Relaxed structures: In0.625Al0.375As0.3125Sb0.6875/In0.625Ga0.375As0.1875Sb0.8125 on In0.3125Al0.6875Sb(001)

Each layer is strained to the substrate's lattice, and an alloy is one quasirandom cell.

Bulk In0.625Al0.375As0.3125Sb0.6875, strained in its (001) plane (6 Al, 5 As, 10 In and 11 Sb atoms), relaxed in r2SCAN+rVV10:
32
Lattice="8.8784 0 0 0 8.8784 0 0 0 12.4051" pbc="T T T"
Al 4.439 0.107 0.623
Al 4.427 4.335 0.634
Al 0.013 4.462 0.697
In 8.874 8.824 0.673
Sb 2.227 4.4 2.145
Sb 2.316 0.044 2.245
Sb 6.654 4.4 2.152
Sb 6.559 0.045 2.25
In 2.275 6.616 3.809
In 6.606 6.63 3.836
In 2.155 2.272 3.963
In 6.729 2.256 3.99
Sb 0.017 6.664 5.439
As 0.022 2.248 5.542
Sb 4.425 2.339 5.621
Sb 4.424 6.531 5.558
In 0.097 0.073 7.065
In 0.011 4.402 7.116
In 4.345 8.847 7.096
Al 4.43 4.468 7.215
As 6.553 4.506 8.546
As 2.326 4.515 8.563
As 2.224 8.805 8.665
Sb 6.659 8.811 8.651
Al 2.256 6.628 9.941
In 2.331 2.249 10.041
Al 6.625 6.516 10.015
In 6.533 2.337 10.103
Sb 0.018 6.533 11.435
Sb 0.007 2.312 11.591
Sb 4.424 6.645 11.567
As 4.419 2.233 11.695

Bulk In0.625Ga0.375As0.1875Sb0.8125, strained in its (001) plane (3 As, 6 Ga, 10 In and 13 Sb atoms), relaxed in r2SCAN+rVV10:
32
Lattice="8.8784 0 0 0 8.8784 0 0 0 12.5945" pbc="T T T"
In 4.364 4.517 0.612
In 0.051 4.408 0.703
In 4.31 8.841 0.743
In 0.127 0.046 0.836
Sb 6.627 4.458 2.269
Sb 6.637 8.86 2.335
As 2.243 0.102 2.449
Sb 2.236 4.348 2.402
Ga 2.241 2.156 3.897
In 2.22 6.73 3.902
In 6.647 2.238 3.98
In 6.661 6.638 4.012
Sb 0.132 2.263 5.533
Sb 4.314 2.268 5.536
Sb 0.039 6.592 5.644
Sb 4.404 6.59 5.642
Ga 0.065 4.408 7.13
Ga 4.387 4.398 7.115
In 0.139 0.01 7.239
In 4.314 0.024 7.213
Sb 6.651 4.356 8.579
Sb 6.651 0.079 8.727
Sb 2.241 4.444 8.692
As 2.244 8.856 8.846
Ga 2.227 2.14 10.11
Ga 6.655 2.237 10.191
Ga 2.301 6.726 10.203
In 6.559 6.642 10.289
Sb 0.029 2.193 11.615
Sb 4.411 2.208 11.621
Sb 0.127 6.697 11.73
As 4.288 6.705 11.716

A superlattice of the two layers (9 Al, 10 As, 7 Ga, 32 In and 38 Sb atoms), relaxed in r2SCAN:
96
Lattice="8.8784 0 0 0 8.8784 0 0 0 37.5033" pbc="T T T"
Al 0.025 4.38 0.641
Al 4.411 4.38 0.722
In 0.002 0.045 0.762
Al 4.424 0.055 0.799
Sb 6.688 4.352 2.149
Sb 2.186 4.375 2.176
Sb 6.579 0.069 2.34
Sb 2.29 0.052 2.361
In 2.229 6.587 3.844
In 6.641 6.597 3.825
In 2.151 2.289 4.032
In 6.732 2.273 4.056
Sb 4.433 6.513 5.522
Sb 0 6.655 5.483
As 0.019 2.251 5.588
Sb 4.426 2.346 5.654
In 0.094 0.071 7.087
In 0.011 4.4 7.138
In 4.349 8.824 7.074
Al 4.432 4.481 7.207
As 2.334 4.518 8.539
As 6.546 4.51 8.522
Sb 6.649 8.81 8.645
As 2.236 8.804 8.651
Al 2.263 6.62 9.899
In 2.339 2.26 10.011
Al 6.62 6.506 9.979
In 6.526 2.351 10.068
Sb 0.021 6.502 11.359
Sb 0.006 2.339 11.541
Sb 4.423 6.632 11.51
As 4.422 2.249 11.655
Al 4.442 0.097 12.926
In 8.87 8.809 12.938
Al 4.429 4.348 13
Al 0.014 4.477 13.072
Sb 2.304 0.023 14.488
Sb 6.57 0.009 14.505
Sb 2.235 4.421 14.511
Sb 6.649 4.435 14.523
In 2.281 6.67 16.136
In 2.146 2.211 16.214
In 6.748 2.197 16.226
In 6.606 6.683 16.203
As 0.018 2.175 17.768
Sb 4.436 2.195 17.808
Sb 0.037 6.709 17.778
Sb 4.406 6.696 17.911
In 0.014 4.341 19.27
In 0.104 0.109 19.437
In 4.429 4.407 19.46
In 4.323 0.054 19.589
Sb 2.163 4.334 21.044
Sb 6.716 4.411 21.014
Sb 6.696 0.028 21.062
As 2.171 0.128 21.133
In 2.185 6.725 22.538
Ga 2.19 2.173 22.572
In 6.689 2.235 22.742
In 6.699 6.644 22.672
Sb 4.292 2.276 24.176
Sb 4.401 6.59 24.244
Sb 0.152 2.267 24.265
Sb 0.049 6.592 24.322
Ga 4.378 4.41 25.738
In 4.309 0.017 25.826
Ga 0.072 4.422 25.807
In 0.142 8.877 25.913
Sb 6.641 4.363 27.201
Sb 2.252 4.457 27.328
Sb 6.638 0.078 27.356
As 2.257 8.854 27.476
Ga 2.233 2.144 28.718
Ga 6.658 2.245 28.802
Ga 2.307 6.731 28.814
In 6.558 6.637 28.902
Sb 0.037 2.212 30.219
Sb 4.411 2.215 30.211
Sb 0.134 6.684 30.323
As 4.285 6.706 30.302
In 4.339 4.524 31.771
In 0.077 4.417 31.92
In 4.308 8.84 31.89
In 0.131 0.042 31.991
Sb 6.6 4.477 33.399
Sb 6.629 8.843 33.45
As 2.253 0.095 33.583
Sb 2.27 4.356 33.614
Ga 2.27 2.117 35.045
In 6.604 2.234 35.041
In 6.615 6.644 35.14
In 2.255 6.767 35.082
Sb 0.087 2.255 36.548
Sb 4.348 2.185 36.695
Sb 0.01 6.605 36.721
Sb 4.42 6.686 36.862
